Relaxed point defects in MgSc4Al6O16 (P2/c)

Each is one defect in a periodic cell, named by the atoms that it adds and removes. Nearby atoms may have rearranged, and its site needn't be the most stable one. Unless it was free, the lattice is the bulk crystal's, which may come from another functional.

One O vacancy (Al24Mg4O63Sc16), relaxed in r2SCAN:
107
Lattice="-10.1576 0 -0.0125 -13.8392 0 9.8611 -13.8392 11.9979 9.8611" pbc="T T T"
Al -3.777 2.335 1.95
O -9.922 0.799 2.447
O -7.334 2.087 2.371
O -12.285 2.422 2.541
O -4.423 0.774 2.651
Al -8.3 0.773 3.035
Mg -11.533 0.792 3.729
Sc -6.451 3.467 3.744
Sc -11.52 4.1 3.738
Al -14.765 0.772 4.433
O -8.485 0.776 4.83
O -10.781 2.415 4.922
O -15.882 5.174 4.895
O -13.141 0.802 5.02
O -8.065 3.609 5.008
O -13.183 3.88 4.985
O -15.727 2.088 5.097
O -10.605 5.378 5.157
Al -9.132 2.336 5.534
Al -14.18 5.218 5.484
Sc -12.448 2.404 6.178
Sc -17.559 5.129 6.195
Al -15.764 2.349 6.877
Al -10.835 5.046 6.949
O -19.308 2.068 7.3
O -14.324 5.393 7.252
O -11.76 0.825 7.387
O -16.838 3.62 7.391
O -16.812 6.864 7.361
O -14.112 8.155 7.433
O -14.102 2.464 7.473
O -19.197 5.16 7.494
O -19.15 8.428 7.461
O -16.402 0.786 7.575
O -11.534 6.593 7.621
Al -15.111 6.83 7.944
Al -20.295 0.773 7.962
Al -20.21 9.704 7.987
Sc -18.491 6.895 8.639
Mg -13.367 0.806 8.669
Sc -18.457 3.473 8.655
Sc -13.434 4.12 8.703
Sc -13.375 9.625 8.669
Al -16.702 9.696 9.343
Al -16.602 0.776 9.371
Al -21.813 6.803 9.37
O -15.225 6.638 9.711
O -20.489 0.778 9.757
O -22.778 2.453 9.829
O -17.73 5.181 9.827
O -17.772 8.415 9.846
O -20.248 9.955 9.767
O -22.843 11.239 9.841
O -20.064 3.616 9.939
O -15.047 3.882 9.909
O -22.797 8.145 9.884
O -15.05 9.608 9.945
O -14.977 0.806 9.95
O -17.577 2.086 10.03
O -20.114 6.856 9.97
O -17.341 11.262 10.041
O -22.607 5.386 10.093
Al -16.033 5.228 10.417
Al -21.222 11.263 10.428
Al -21.133 2.34 10.451
Sc -24.452 2.4 11.136
Sc -19.373 5.129 11.134
Sc -24.446 7.951 11.131
Sc -19.37 8.568 11.128
Mg -24.453 11.234 11.123
Al -17.525 11.262 11.838
Al -22.728 5.221 11.863
O -26.314 5.392 12.17
O -21.402 11.261 12.225
O -18.681 3.614 12.329
O -18.643 6.86 12.298
O -23.697 9.612 12.316
O -23.717 3.88 12.356
O -21.023 5.176 12.44
O -26.107 8.152 12.36
O -20.982 8.422 12.406
O -26.059 11.236 12.407
O -18.496 9.95 12.499
O -23.517 6.644 12.565
Al -27.098 6.82 12.874
Al -22.048 9.7 12.922
Sc -20.293 6.91 13.605
Sc -25.374 9.624 13.598
Al -23.655 6.808 14.341
Al -28.692 9.7 14.27
O -27.232 6.641 14.639
O -22.089 9.954 14.702
O -24.637 8.155 14.831
O -29.762 8.424 14.785
O -24.686 11.238 14.781
O -21.944 6.863 14.907
O -27.044 9.61 14.873
O -29.339 11.262 14.968
Al -23.062 11.264 15.363
Sc -26.276 7.93 16.073
Sc -31.372 8.575 16.058
Mg -26.29 11.233 16.064
Al -29.517 11.267 16.765
O -33.406 11.261 17.147
O -25.539 9.608 17.258
O -27.893 11.245 17.345
O -30.496 9.959 17.423
